Relaxed structures from a DFT study of Al on Hf's site in a stack of amorphous HfO2 between TaN(001) electrodes with 4.8 more O per nm²

They can include metastable forms and reference structures, such as a clean host or a free molecule. Learned potentials proposed many of the starting structures, and made any amorphous part.

A periodic cell (AlHf56N65O126Ta65), relaxed in r2SCAN:
313
Lattice="11.2093 0 0 0 11.2093 0 -0.2153 0.2225 28.7962" pbc="T T T"
Ta 10.785 0.146 0.049
Ta 3.664 1.142 0.059
N 5.834 1.34 0.069
Ta 7.896 1.881 0.09
Ta 1.068 2.784 0.117
Ta 5.498 3.642 0.08
Ta 9.717 4.28 0.136
N 5.088 5.752 0.133
Ta 7.266 6.296 0.143
Ta 1.975 9.76 0.108
N 8.37 10.786 0.102
N 3.276 3.246 0.182
N 0.604 4.909 0.211
N 6.892 8.389 0.202
N 10.997 9.23 0.193
N 4.169 10.169 0.159
N 9.363 6.667 0.262
N 2.356 7.643 0.261
N 2.854 5.445 1.551
Ta 1.58 0.531 2.087
Ta 10.297 2.366 2.102
Ta 7.673 3.953 2.061
N 0.243 7.106 2.084
N 4.633 7.973 2.126
N 6.301 10.352 2.11
N 3.673 1.249 2.168
Ta 5.879 1.343 2.326
N 8.101 1.847 2.313
Ta 3.198 3.472 2.321
N 5.452 3.562 2.267
Ta 0.863 5.035 2.349
N 7.022 6.002 2.323
Ta 9.177 6.631 2.35
Ta 6.897 8.194 2.323
N 2.157 9.569 2.27
Ta 4.211 10.265 2.316
Ta 8.311 10.929 2.271
N 10.566 0.146 2.352
N 1.176 2.784 2.398
N 9.846 4.495 2.446
Ta 4.846 5.731 2.359
Ta 2.484 7.39 2.369
N 8.963 8.806 2.404
Ta 11.19 9.244 2.371
N 1.646 0.666 4.308
Ta 3.798 0.946 4.31
N 10.127 2.217 4.323
N 7.552 3.997 4.335
Ta 0.444 7.019 4.322
Ta 4.523 7.814 4.345
Ta 5.309 3.741 4.441
Ta 1.875 9.756 4.433
Ta 6.353 10.646 4.42
N 8.591 10.869 4.381
Ta 7.948 1.785 4.502
Ta 2.871 5.379 4.513
Ta 7.307 6.255 4.454
N 9.534 6.603 4.526
N 6.603 8.434 4.48
N 10.971 9.098 4.531
Ta 10.735 0.129 4.635
N 5.787 1.608 4.612
N 3.213 3.123 4.564
N 0.693 4.866 4.569
N 4.146 10.018 4.58
Ta 1.054 2.692 4.662
Ta 9.751 4.432 4.67
N 5.107 5.833 4.652
N 2.455 7.619 4.687
Ta 8.823 8.695 4.672
N 3.599 1.018 6.539
Ta 1.458 0.686 6.615
N 7.964 1.826 6.649
Ta 10.146 2.464 6.631
N 5.631 3.663 6.586
Ta 7.808 4.072 6.567
N 0.29 7.07 6.631
Ta 6.888 8.38 6.649
Ta 8.463 10.819 6.572
Ta 0.658 4.791 6.718
N 2.759 5.355 6.684
N 7.12 6.18 6.68
Ta 9.342 6.764 6.726
Ta 11.059 9.304 6.68
N 1.98 9.715 6.665
N 6.279 10.561 6.654
Ta 3.412 3.2 6.786
N 4.66 7.912 6.767
N 10.513 0.261 6.938
Ta 5.712 1.524 6.859
N 1.161 2.779 6.944
Ta 4.915 5.686 6.916
Ta 2.43 7.555 6.942
Ta 4.12 10.087 6.911
N 9.818 4.646 7.035
N 8.993 8.807 7.028
N 10.174 2.409 8.738
N 8.43 10.971 8.692
N 1.604 0.567 8.797
Ta 8.082 2.139 8.795
Ta 5.319 3.662 8.829
N 7.664 4.13 8.776
Ta 3.822 0.915 8.872
N 3.124 3.093 8.9
N 0.702 5.072 8.866
Ta 2.875 5.346 8.942
Ta 7.316 6.194 8.884
N 9.4 6.754 8.866
Ta 0.496 7.254 8.944
N 6.831 8.331 8.891
N 11.097 9.261 8.942
Ta 6.406 10.417 8.947
Ta 2.223 9.705 9.017
N 5.979 1.5 9.055
N 5.083 5.796 9.123
Ta 10.444 11.172 9.118
N 2.553 7.523 9.198
Ta 4.539 7.894 9.171
N 4.334 10.001 9.156
Ta 9.915 4.572 9.359
Ta 0.968 2.465 9.491
Ta 8.866 8.794 9.533
O 11.064 0.987 10.658
O 8.022 2.221 10.781
O 11.039 3.571 10.828
O 7.261 5.923 10.842
O 9.502 10.256 10.812
O 6.629 10.645 10.802
O 5.223 3.713 10.857
O 2.744 5.006 10.924
O 4.06 0.933 10.977
O 0.723 7.229 11.032
O 9.809 5.491 11.083
O 4.704 7.632 11.055
O 2.327 9.935 11.132
O 1.866 2.197 11.216
O 8.51 8.111 11.341
Hf 6.093 1.27 11.353
Hf 5.37 5.817 11.56
Hf 0.721 5.281 11.928
Hf 3.501 3.219 12.024
Al 3.622 10.767 12.32
Hf 0.753 0.866 12.443
Hf 8.656 6.329 12.514
Hf 1.398 8.557 12.528
Hf 8.847 2.64 12.583
Hf 9.294 9.565 12.728
O 0.143 10.16 12.669
O 7.519 1.185 12.921
O 5.147 2.423 12.981
O 7.908 4.35 12.965
O 5.257 11.08 12.982
O 4.35 4.897 13.082
O 6.546 6.549 13.119
O 1.896 4.022 13.155
O 10.242 7.846 13.186
O 2.612 0.819 13.3
O 1.661 6.594 13.342
O 10.562 1.907 13.37
O 3.126 9.334 13.42
O 10.568 5.321 13.48
O 7.678 8.921 14.068
Hf 5.963 1.179 14.311
O 9.379 10.807 14.372
Hf 2.971 5.19 14.529
O 4.226 6.977 14.642
O 8.513 2.662 14.722
O 8.54 6.226 14.815
Hf 6.241 7.58 14.792
O 1.118 8.58 14.799
Hf 11.043 6.747 14.858
Hf 7.416 4.377 14.98
O 0.618 0.427 15.164
O 3.208 3.113 15.153
Hf 2.508 1.143 15.378
Hf 9.931 1.393 15.435
Hf 3.216 8.525 15.374
O 4.439 0.668 15.586
O 7.033 0.162 15.732
O 5.129 9.21 15.7
O 6.048 3.051 15.791
O 1.625 6.218 15.836
O 9.995 8.348 15.888
Hf 8.309 9.773 15.854
O 6.294 5.904 16.052
O 11.071 2.84 16.247
Hf 0.336 9.807 16.189
O 2.48 10.286 16.486
O 7.348 8.091 16.608
O 3.725 5.101 16.718
O 10.525 5.743 16.756
O 9.843 10.843 16.803
Hf 4.27 3.179 16.94
O 8.356 4.349 16.851
Hf 8.595 6.494 16.901
Hf 5.483 10.749 17.042
O 2.655 1.886 17.272
O 3.491 7.631 17.275
O 8.924 1.817 17.457
Hf 10.346 3.893 17.668
O 5.42 1.582 17.823
Hf 2.077 6.177 17.843
Hf 5.223 6.386 17.845
O 0.822 8.84 17.901
O 7.216 10.192 17.913
Hf 7.204 2.771 18.074
O 0.738 0.427 18.173
O 1.236 4.296 18.375
O 5.704 4.256 18.36
O 9.409 7.589 18.404
O 7.306 6.301 18.641
Hf 9.985 0.444 18.727
Hf 2.276 10.26 18.736
O 4.425 10.61 18.789
Hf 1.658 2.26 18.982
O 10.832 2.424 19.14
O 3.717 5.878 19.148
O 5.595 8.074 19.109
Hf 7.632 8.534 19.089
O 3.626 3.056 19.213
O 8.501 3.712 19.331
O 0.971 6.756 19.518
O 9.348 9.853 19.463
Hf 10.852 8.376 19.613
Hf 4.686 1.298 19.813
O 6.769 1.636 19.798
O 2.645 0.779 19.989
O 0.722 10.038 20.139
O 2.917 8.966 20.161
O 10.292 5.009 20.347
O 9.146 1.164 20.433
Hf 4.503 4.474 20.382
Hf 8.187 5.432 20.399
O 8.443 7.397 20.769
Hf 4.821 9.056 20.794
Hf 10.002 2.931 20.992
O 7.022 9.468 20.959
Hf 1.067 5.393 21.074
O 6.32 4.913 21.216
Hf 7.473 0.353 21.292
O 0.975 3.193 21.258
O 5.288 11.265 21.345
O 4.851 2.719 21.505
O 3.066 5.014 21.651
O 4.782 7.398 21.838
O 10.846 8.392 21.752
Hf 1.671 9.486 21.894
O 8.542 4.133 22.1
O 1.868 7.228 22.152
Hf 8.575 8.576 22.439
O 3.575 9.902 22.421
O 8.908 10.594 22.445
O 0.811 11.207 22.621
O 7.187 1.675 22.708
O 10.354 1.936 22.678
Hf 6.297 3.502 22.843
O 0.109 5.349 22.797
Hf 3.688 6.42 23.146
O 9.312 6.841 23.19
Hf 4.434 0.291 23.298
Hf 1.03 2.315 23.302
Hf 0.227 7.363 23.551
Hf 9.425 4.833 23.819
Hf 10.366 11.019 23.773
O 2.795 1.323 23.892
O 4.796 4.724 23.865
O 7.329 8.346 24.049
O 6.23 10.834 23.984
O 1.41 9.024 24.073
O 9.964 8.993 24.236
O 5.258 2.13 24.338
O 2.106 3.762 24.346
O 4.487 7.92 24.535
O 7.561 3.388 24.564
O 2.091 6.584 24.618
O 10.763 3.514 24.654
O 9.05 0.955 24.823
O 7.947 5.708 24.83
O 0.486 1.091 24.991
Hf 7.112 1.321 25.035
O 3.798 10.405 25.03
O 10.602 6.207 25.119
Hf 5.983 9.3 25.285
Hf 3.917 3.433 25.377
Hf 8.788 7.498 25.397
Hf 2.791 8.386 25.523
Hf 0.96 4.878 25.684
Hf 2.274 0.378 25.765
Hf 10.07 2.223 26.297
Hf 7.403 4.485 26.4
O 7.856 9.076 26.469
O 6.288 11.203 26.51
O 2.85 4.732 26.58
O 3.393 1.722 26.669
O 7.843 2.229 26.799
O 5.402 3.856 26.761
O 9.42 4.326 26.816
O 1.937 9.854 26.819
O 0.655 3.189 26.906
O 10.345 0.328 26.973
O 7.285 6.496 26.958
O 10.021 8.01 27.024
O 1.041 6.564 27.065
O 3.535 7.241 27.072
O 5.123 9.094 27.113
Ta 2.617 5.861 28.268
Ta 8.668 8.997 28.262
Ta 6.022 10.615 28.345
N 1.396 0.933 28.573
N 7.363 4.31 28.633
Ta -0.032 7.315 28.575
N 9.853 2.398 28.655
Ta 4.385 8.104 28.706

A periodic cell (AlHf56N65O126Ta65), relaxed in r2SCAN:
313
Lattice="11.2093 0 0 0 11.2093 0 -0.2153 0.2225 28.7962" pbc="T T T"
Ta 10.779 0.144 0.026
Ta 3.644 1.137 0.048
Ta 7.148 6.275 0.044
N 5.829 1.331 0.06
Ta 7.881 1.91 0.08
Ta 1.062 2.772 0.119
Ta 5.517 3.597 0.081
Ta 9.722 4.275 0.136
Ta 1.973 9.757 0.081
N 4.149 10.168 0.125
N 8.349 10.802 0.095
N 3.277 3.237 0.18
N 0.604 4.886 0.225
N 5.049 5.736 0.159
N 9.286 6.585 0.232
N 6.831 8.36 0.198
N 11.038 9.229 0.177
N 2.342 7.632 0.253
N 2.864 5.426 1.55
N 0.218 7.052 2.016
N 6.212 10.397 2.042
Ta 1.631 0.528 2.08
N 3.723 1.273 2.145
Ta 10.283 2.367 2.088
Ta 7.629 3.925 2.061
N 4.574 7.989 2.102
N 8.976 8.766 2.068
N 10.597 0.116 2.335
Ta 5.915 1.345 2.322
N 8.127 1.762 2.271
Ta 3.204 3.469 2.31
N 5.434 3.575 2.308
N 7.067 6.086 2.251
N 2.051 9.523 2.279
Ta 4.082 10.249 2.271
Ta 8.321 10.787 2.257
N 1.18 2.766 2.395
N 9.815 4.489 2.432
Ta 0.864 5.009 2.356
Ta 4.857 5.75 2.378
Ta 9.228 6.646 2.379
Ta 2.436 7.342 2.363
Ta 6.813 8.327 2.35
Ta 11.14 9.18 2.366
N 1.631 0.631 4.302
Ta 3.773 0.909 4.279
N 10.125 2.21 4.306
N 7.543 3.998 4.332
Ta 0.357 7.073 4.286
Ta 4.562 7.785 4.331
Ta 7.938 1.783 4.438
Ta 7.297 6.265 4.421
Ta 8.795 8.626 4.382
Ta 6.36 10.624 4.365
N 8.592 10.848 4.381
N 3.198 3.083 4.52
Ta 5.281 3.722 4.497
Ta 2.893 5.349 4.533
Ta 1.865 9.702 4.468
N 4.151 9.987 4.526
Ta 10.723 0.125 4.618
N 5.776 1.577 4.58
Ta 1.057 2.693 4.637
N 0.687 4.911 4.582
N 9.496 6.536 4.579
N 2.446 7.582 4.629
N 6.617 8.426 4.614
N 10.919 9.129 4.568
Ta 9.745 4.398 4.674
N 5.118 5.804 4.677
N 3.589 0.953 6.503
Ta 1.453 0.701 6.611
N 7.963 1.816 6.621
Ta 10.161 2.442 6.613
N 5.636 3.683 6.65
Ta 7.809 4.022 6.576
N 7.215 6.201 6.644
N 0.302 7.053 6.632
N 4.496 7.898 6.602
N 8.851 8.775 6.624
N 2.023 9.781 6.642
N 6.321 10.61 6.555
Ta 8.498 10.832 6.569
Ta 3.427 3.159 6.727
Ta 0.667 4.762 6.722
Ta 11.068 9.286 6.737
Ta 5.68 1.525 6.8
N 2.816 5.368 6.758
Ta 9.383 6.791 6.752
Ta 6.603 8.379 6.831
Ta 4.21 10.079 6.811
N 10.536 0.258 6.917
N 1.177 2.774 6.938
Ta 2.359 7.625 6.875
N 9.819 4.632 7.034
Ta 5.028 5.758 6.953
N 10.191 2.365 8.732
N 8.45 10.842 8.667
N 1.651 0.547 8.757
Ta 8.109 2.138 8.767
N 7.662 4.133 8.784
N 0.711 5.085 8.833
Ta 6.356 10.36 8.797
Ta 3.828 1.054 8.853
N 6.035 1.504 8.943
N 3.138 3.111 8.873
Ta 5.335 3.69 8.894
Ta 7.171 6.187 8.885
N 9.32 6.814 8.872
Ta 0.411 7.259 8.943
Ta 2.128 9.572 8.93
Ta 2.885 5.252 9.037
N 2.564 7.385 9.033
Ta 4.617 7.929 8.956
N 6.898 8.319 9.047
N 10.973 9.235 8.973
N 4.192 10.078 9.053
Ta 10.418 11.167 9.123
N 4.996 5.808 9.233
Ta 9.917 4.517 9.342
Ta 0.974 2.431 9.468
Ta 8.814 8.727 9.704
O 11.128 0.951 10.643
O 6.612 10.613 10.683
O 4.106 1.262 10.83
O 7.993 2.2 10.79
O 11.066 3.571 10.778
O 5.239 3.671 10.918
O 7.151 5.886 10.873
O 9.475 10.259 10.883
O 2.759 5.056 10.957
O 0.651 7.114 11.007
O 2.347 9.502 11.023
O 9.712 5.414 11.062
O 4.633 7.81 11.082
Hf 6.114 1.216 11.188
O 1.868 2.233 11.189
O 8.475 8.078 11.459
Hf 5.249 5.797 11.565
Al 3.965 9.289 11.88
Hf 0.679 5.188 11.969
Hf 3.555 2.922 12.21
Hf 0.795 0.936 12.483
Hf 8.568 6.206 12.522
Hf 1.219 8.455 12.509
O 5.038 10.453 12.617
Hf 8.685 2.454 12.689
O 0.198 10.228 12.655
Hf 9.298 9.614 12.803
O 7.509 0.828 12.869
O 5.253 1.993 13.037
O 7.835 4.253 13.018
O 4.395 4.734 13.121
O 6.459 6.576 13.091
O 1.883 3.997 13.185
O 10.306 7.909 13.193
O 3.064 8.861 13.345
O 2.575 1.275 13.379
O 10.494 1.894 13.353
O 1.562 6.525 13.385
O 10.482 5.342 13.48
Hf 5.813 0.33 14.003
O 7.614 9.02 14.095
Hf 2.987 5.143 14.531
O 9.472 10.767 14.48
O 4.249 6.876 14.682
O 8.458 2.561 14.775
O 8.428 6.248 14.787
Hf 6.237 7.548 14.807
O 1.077 8.608 14.808
Hf 11.065 6.757 14.864
Hf 7.397 4.315 15.059
O 0.641 0.462 15.18
O 3.298 3.169 15.209
Hf 2.539 1.173 15.392
Hf 3.139 8.385 15.405
O 4.45 0.614 15.498
Hf 9.948 1.41 15.509
O 5.073 9.224 15.577
O 6.977 11.29 15.684
O 1.719 6.368 15.858
O 9.959 8.307 15.883
Hf 8.306 9.77 15.929
O 6.146 3.16 16.122
O 6.298 5.899 16.105
Hf 0.332 9.841 16.175
O 11.062 2.873 16.301
O 2.489 10.258 16.468
O 7.313 8.099 16.63
O 10.562 5.766 16.735
O 3.722 5.128 16.806
O 8.428 4.374 16.857
Hf 8.615 6.529 16.875
O 9.847 10.828 16.877
Hf 4.296 3.224 17.015
Hf 5.447 10.751 17.034
O 2.681 1.914 17.278
O 3.562 7.656 17.321
O 8.922 1.787 17.494
Hf 10.363 3.948 17.739
O 5.39 1.537 17.839
Hf 2.119 6.207 17.883
Hf 5.255 6.382 17.897
O 0.824 8.854 17.889
O 7.193 10.199 17.914
Hf 7.205 2.765 18.047
O 0.766 0.455 18.143
O 1.259 4.33 18.413
O 9.418 7.655 18.368
O 5.707 4.292 18.499
O 7.354 6.318 18.64
Hf 2.277 10.268 18.716
Hf 10.026 0.441 18.78
O 4.426 10.58 18.807
Hf 1.676 2.268 18.981
O 5.617 8.064 19.145
Hf 7.636 8.545 19.098
O 10.855 2.429 19.161
O 3.632 3.06 19.239
O 3.716 5.913 19.215
O 8.52 3.727 19.315
O 0.972 6.787 19.525
O 9.326 9.872 19.518
Hf 10.857 8.394 19.596
Hf 4.691 1.292 19.826
O 6.769 1.636 19.791
O 2.65 0.78 19.985
O 0.695 10.092 20.109
O 2.896 8.983 20.165
O 10.323 5.004 20.29
Hf 4.533 4.477 20.401
Hf 8.204 5.429 20.39
O 9.154 1.199 20.452
O 8.503 7.399 20.747
Hf 4.818 9.069 20.797
Hf 10.022 2.95 21.008
O 7.033 9.466 20.976
Hf 1.107 5.4 21.056
Hf 7.475 0.371 21.287
O 0.995 3.196 21.27
O 6.348 4.93 21.252
O 5.305 11.27 21.355
O 4.871 2.72 21.517
O 3.081 5 21.682
O 10.884 8.431 21.741
O 4.79 7.411 21.838
Hf 1.678 9.528 21.873
O 8.594 4.168 22.11
O 1.899 7.216 22.122
Hf 8.627 8.611 22.386
O 3.585 9.922 22.411
O 8.926 10.628 22.427
O 0.866 11.251 22.615
O 7.214 1.69 22.716
O 10.384 1.93 22.687
Hf 6.311 3.511 22.848
O 0.119 5.36 22.761
Hf 3.712 6.416 23.146
O 9.358 6.887 23.182
Hf 4.444 0.294 23.315
Hf 1.072 2.355 23.294
Hf 0.301 7.369 23.512
Hf 10.381 11.114 23.727
Hf 9.442 4.893 23.844
O 2.828 1.376 23.91
O 4.823 4.729 23.877
O 7.41 8.411 24.016
O 1.478 9.021 24.032
O 6.238 10.842 24.001
O 10.044 9.059 24.214
O 5.288 2.141 24.345
O 2.125 3.797 24.34
O 4.547 7.94 24.532
O 7.576 3.473 24.553
O 10.771 3.556 24.646
O 2.143 6.602 24.613
O 9.059 1.004 24.816
O 0.498 1.128 24.984
Hf 7.119 1.335 25.041
O 8.08 5.822 24.976
O 3.78 10.428 25.018
O 10.685 6.259 25.094
Hf 8.938 7.647 25.331
Hf 6.051 9.282 25.293
Hf 3.928 3.427 25.376
Hf 2.848 8.419 25.504
Hf 0.984 4.895 25.688
Hf 2.266 0.39 25.764
Hf 10.077 2.254 26.296
Hf 7.393 4.504 26.403
O 7.843 8.982 26.516
O 6.339 11.189 26.508
O 2.872 4.729 26.585
O 3.395 1.722 26.67
O 7.839 2.254 26.786
O 5.405 3.82 26.769
O 9.425 4.344 26.827
O 1.928 9.855 26.798
O 0.661 3.199 26.9
O 10.338 0.344 26.958
O 6.863 6.428 26.966
O 1.042 6.528 27.081
O 3.532 7.244 27.067
O 10.035 8.02 27.05
O 5.093 9.119 27.086
Ta 2.633 5.848 28.27
Ta 6.02 10.596 28.341
Ta 8.704 8.938 28.362
N 1.384 0.922 28.557
N 9.847 2.394 28.645
N 7.374 4.327 28.629
Ta -0.027 7.294 28.589
Ta 4.375 8.113 28.686

A periodic cell (AlHf56N65O126Ta65), relaxed in r2SCAN:
313
Lattice="11.2093 0 0 0 11.2093 0 -0.2153 0.2225 28.7962" pbc="T T T"
Ta 10.777 0.141 0.013
Ta 3.661 1.138 0.03
N 5.84 1.346 0.049
Ta 7.895 1.918 0.081
Ta 1.079 2.762 0.104
Ta 5.527 3.609 0.069
Ta 9.734 4.285 0.138
N 5.072 5.741 0.145
Ta 7.179 6.258 0.052
Ta 1.981 9.756 0.057
N 4.154 10.159 0.107
N 8.362 10.82 0.081
N 3.293 3.232 0.171
N 0.618 4.885 0.224
N 9.318 6.576 0.234
N 6.841 8.35 0.189
N 11.059 9.223 0.169
N 2.357 7.632 0.252
N 2.894 5.418 1.543
Ta 1.65 0.532 2.03
N 0.254 7.051 2.024
N 8.983 8.771 2.008
N 6.213 10.397 1.998
N 3.738 1.251 2.136
Ta 10.29 2.372 2.086
Ta 7.638 3.932 2.055
N 4.594 7.975 2.094
N 2.051 9.514 2.249
Ta 8.331 10.801 2.243
N 10.6 0.134 2.311
Ta 5.931 1.331 2.3
N 8.132 1.789 2.312
Ta 3.236 3.454 2.306
N 5.46 3.565 2.301
Ta 0.898 4.992 2.349
N 7.095 6.11 2.273
Ta 6.842 8.356 2.34
Ta 4.078 10.226 2.26
N 1.203 2.757 2.359
N 9.827 4.484 2.447
Ta 4.888 5.74 2.375
Ta 9.286 6.642 2.398
Ta 2.459 7.318 2.366
Ta 11.141 9.188 2.367
N 1.681 0.64 4.246
Ta 3.837 0.917 4.271
N 10.153 2.241 4.305
Ta 0.275 7.08 4.308
Ta 4.554 7.762 4.324
Ta 6.363 10.604 4.322
N 7.566 3.986 4.361
Ta 7.32 6.236 4.436
Ta 8.842 8.609 4.356
Ta 1.863 9.734 4.425
N 8.597 10.813 4.369
Ta 10.747 0.139 4.539
Ta 8.02 1.756 4.526
N 3.211 3.075 4.522
Ta 5.307 3.686 4.489
Ta 2.907 5.332 4.528
N 4.149 9.967 4.517
N 5.855 1.553 4.589
Ta 1.066 2.653 4.585
N 0.689 4.889 4.556
N 2.408 7.577 4.573
N 6.639 8.394 4.558
N 10.941 9.171 4.604
Ta 9.751 4.42 4.706
N 5.135 5.771 4.664
N 9.443 6.53 4.702
N 3.621 0.967 6.507
N 8.846 8.819 6.549
N 6.33 10.594 6.51
Ta 1.5 0.664 6.555
N 5.648 3.555 6.631
Ta 7.804 3.999 6.593
N 0.329 6.95 6.604
N 1.968 9.703 6.641
Ta 8.548 10.946 6.551
N 7.941 1.842 6.728
Ta 10.154 2.405 6.655
Ta 3.423 3.174 6.73
Ta 0.624 4.739 6.718
N 7.24 6.188 6.669
N 4.537 7.788 6.67
Ta 6.621 8.411 6.736
N 1.173 2.743 6.849
N 2.797 5.34 6.754
Ta 2.356 7.566 6.762
Ta 11.075 9.132 6.825
Ta 4.158 10.002 6.773
N 10.607 0.177 6.865
Ta 5.694 1.435 6.869
Ta 5.042 5.619 6.914
Ta 9.449 6.845 6.987
N 9.782 4.64 7.087
N 8.485 10.847 8.645
N 1.664 0.584 8.748
Ta 6.215 10.355 8.708
N 10.233 2.265 8.757
N 3.129 3.1 8.85
N 7.656 4.061 8.831
N 0.73 4.957 8.848
Ta 3.824 0.868 8.945
Ta 8.101 2.025 8.854
Ta 5.342 3.642 8.904
Ta 7.018 6.094 8.875
Ta 0.287 7.274 8.888
N 2.452 7.465 8.879
N 6.67 8.25 8.911
N 0.018 9.335 8.944
N 6.04 1.405 9.015
Ta 2.878 5.252 9.033
N 9.137 7.22 8.975
Ta 4.486 8.081 8.999
Ta 2.248 9.732 8.982
N 4.913 5.839 9.149
Ta 10.47 11.156 9.182
Ta 9.914 4.343 9.325
Ta 1.058 2.498 9.522
N 4.32 10.064 9.8
Ta 8.415 8.838 9.953
O 6.946 10.218 10.61
O 0 0.944 10.681
O 11.103 3.551 10.842
O 4.189 1.255 10.91
O 7.909 1.967 10.872
O 5.119 3.755 10.915
O 2.764 5.271 10.933
O 9.622 5.383 10.934
O 7.05 5.884 10.863
O 9.606 10.185 10.869
O 0.576 7.154 10.998
O 2.179 9.55 10.98
O 4.505 7.763 11.07
Hf 6.144 0.757 11.226
O 1.984 2.274 11.203
Hf 5.137 5.802 11.573
O 8.353 8.116 11.696
Al 3.955 9.427 11.662
Hf 0.708 5.242 11.92
Hf 3.734 2.811 12.31
Hf 0.8 1.044 12.534
Hf 8.518 6.116 12.471
Hf 1.171 8.51 12.488
O 5.205 10.395 12.506
O 0.215 10.355 12.742
Hf 8.554 2.305 12.776
O 7.761 0.4 12.919
Hf 9.294 9.745 12.896
O 5.593 1.801 13.022
O 7.837 4.197 13.03
O 1.914 4.022 13.137
O 6.448 6.549 13.093
O 4.451 4.684 13.158
O 10.365 8.06 13.249
O 3.062 9.035 13.248
O 1.575 6.579 13.347
O 2.656 1.228 13.369
O 10.401 1.9 13.361
O 10.456 5.436 13.382
Hf 6.003 11.253 14.082
O 7.554 9.182 14.193
Hf 2.965 5.154 14.503
O 4.23 6.948 14.619
O 9.671 10.66 14.713
O 8.379 2.494 14.828
O 8.423 6.263 14.772
Hf 11.036 6.777 14.842
Hf 6.248 7.563 14.765
O 1.122 8.582 14.867
O 3.379 3.163 15.136
Hf 7.372 4.326 15.062
O 0.675 0.597 15.204
Hf 3.206 8.54 15.269
Hf 2.635 1.163 15.379
O 5.128 9.359 15.437
O 4.571 0.631 15.451
Hf 9.932 1.466 15.638
O 7.091 0.126 15.82
O 1.598 6.157 15.816
O 9.922 8.269 15.905
O 6.159 3.163 16.14
O 6.263 5.901 16.058
Hf 8.338 9.744 16.095
Hf 0.299 9.933 16.079
O 11.025 2.964 16.322
O 2.519 10.339 16.412
O 7.236 8.091 16.63
O 3.706 5.156 16.759
O 10.518 5.801 16.82
O 8.404 4.397 16.854
Hf 8.598 6.55 16.873
Hf 4.321 3.274 16.994
Hf 5.471 10.821 17.079
O 9.863 10.801 17.071
O 2.72 1.978 17.231
O 3.516 7.692 17.197
O 8.953 1.827 17.523
O 5.375 1.554 17.848
Hf 10.313 3.984 17.811
Hf 2.086 6.228 17.803
O 0.787 8.963 17.847
Hf 5.228 6.425 17.85
Hf 7.223 2.75 18.036
O 7.163 10.172 17.987
O 0.828 0.562 18.056
O 9.359 7.755 18.363
O 5.697 4.334 18.472
O 1.256 4.372 18.461
O 7.334 6.343 18.64
Hf 2.246 10.352 18.652
O 4.399 10.591 18.812
Hf 1.686 2.326 18.929
Hf 10.173 0.346 18.959
O 5.547 8.078 19.137
O 10.871 2.424 19.197
O 3.634 3.1 19.218
O 3.692 5.956 19.157
Hf 7.576 8.535 19.179
O 8.499 3.731 19.314
O 0.945 6.83 19.461
Hf 10.851 8.431 19.527
O 9.241 9.858 19.673
Hf 4.673 1.343 19.848
O 6.759 1.636 19.783
O 2.634 0.828 19.963
O 0.534 10.28 20.014
O 2.756 9.067 20.146
O 10.305 5.016 20.218
Hf 4.524 4.531 20.358
Hf 8.165 5.433 20.384
O 9.148 1.22 20.477
O 8.447 7.381 20.783
Hf 4.729 9.118 20.77
Hf 10.014 2.973 21.015
Hf 1.097 5.425 20.996
O 6.951 9.462 21.022
O 6.324 4.964 21.248
Hf 7.453 0.377 21.279
O 0.975 3.229 21.294
O 5.266 11.303 21.362
O 4.863 2.764 21.482
O 3.068 5.013 21.641
O 10.906 8.481 21.69
O 4.715 7.452 21.795
Hf 1.601 9.628 21.852
O 8.58 4.203 22.098
O 1.878 7.191 22.08
Hf 8.622 8.644 22.376
O 3.522 9.965 22.382
O 8.891 10.661 22.448
O 0.829 11.328 22.586
O 7.193 1.712 22.698
O 10.352 1.978 22.71
O 0.083 5.381 22.699
Hf 6.289 3.532 22.837
Hf 3.675 6.43 23.108
O 9.376 6.934 23.177
Hf 4.408 0.305 23.331
Hf 1.054 2.4 23.291
Hf 0.309 7.381 23.468
Hf 10.348 11.16 23.738
Hf 9.451 4.925 23.82
O 2.801 1.407 23.922
O 4.802 4.748 23.857
O 7.419 8.431 24.008
O 1.48 9.046 23.962
O 6.21 10.863 24.005
O 10.052 9.1 24.199
O 5.267 2.16 24.324
O 2.117 3.84 24.331
O 7.55 3.495 24.545
O 4.546 7.974 24.508
O 10.768 3.589 24.646
O 2.133 6.636 24.591
O 9.034 1.034 24.818
O 0.478 1.151 24.983
Hf 7.093 1.361 25.042
O 8.099 5.846 24.968
O 3.735 10.452 25.016
O 10.703 6.281 25.069
Hf 8.957 7.677 25.32
Hf 6.067 9.292 25.288
Hf 3.92 3.454 25.366
Hf 2.845 8.443 25.472
Hf 0.976 4.915 25.696
Hf 2.237 0.425 25.791
Hf 10.072 2.269 26.297
Hf 7.405 4.522 26.392
O 7.852 8.995 26.509
O 6.339 11.202 26.507
O 2.873 4.754 26.578
O 3.411 1.746 26.658
O 7.839 2.275 26.782
O 5.412 3.842 26.758
O 9.437 4.362 26.83
O 1.91 9.852 26.778
O 10.326 0.35 26.943
O 0.669 3.206 26.887
O 6.893 6.44 26.973
O 3.532 7.268 27.048
O 10.039 8.03 27.047
O 1.04 6.542 27.081
O 5.111 9.122 27.077
Ta 2.643 5.868 28.264
Ta 6.032 10.589 28.339
Ta 8.719 8.948 28.373
N 1.396 0.917 28.497
N 9.86 2.4 28.637
N 7.387 4.325 28.622
Ta -0.032 7.297 28.585
Ta 4.384 8.113 28.671
